Relaxed structures: ZnSe/CdSe on Zn0.52Cd0.48Se(001)

Each layer is strained to the substrate's lattice, and an alloy is one quasirandom cell.

Bulk ZnSe, strained in its (001) plane (ZnSe), relaxed in r2SCAN+rVV10:
{"group": "I-4m2", "cell": {"a": 4.152, "c": 5.365}, "sites": [["Se", "2d", 0, 0.5, 0.75], ["Zn", "2a", 0, 0, 0]]}

Bulk CdSe, strained in its (001) plane (CdSe), relaxed in r2SCAN+rVV10:
{"group": "I-4m2", "cell": {"a": 4.152, "c": 6.466}, "sites": [["Cd", "2a", 0, 0, 0], ["Se", "2d", 0, 0.5, 0.75]]}

A superlattice of the two layers (6 Cd, 12 Se and 6 Zn atoms), relaxed in r2SCAN:
24
Lattice="4.1521 0 0 0 4.1521 0 0 0 35.4913" pbc="T T T"
Zn 0 0 0.601
Se 2.076 0 1.943
Zn 2.076 2.076 3.29
Se 0 2.076 4.633
Zn 0 0 5.977
Se 2.076 0 7.318
Zn 2.076 2.076 8.659
Se 0 2.076 10
Zn 0 0 11.342
Se 2.076 0 12.68
Zn 2.076 2.076 14.019
Se 0 2.076 15.349
Cd 0 0 16.974
Se 2.076 0 18.587
Cd 2.076 2.076 20.2
Se 0 2.076 21.813
Cd 0 0 23.428
Se 2.076 0 25.043
Cd 2.076 2.076 26.658
Se 0 2.076 28.275
Cd 0 0 29.893
Se 2.076 0 31.511
Cd 2.076 2.076 33.13
Se 0 2.076 34.755
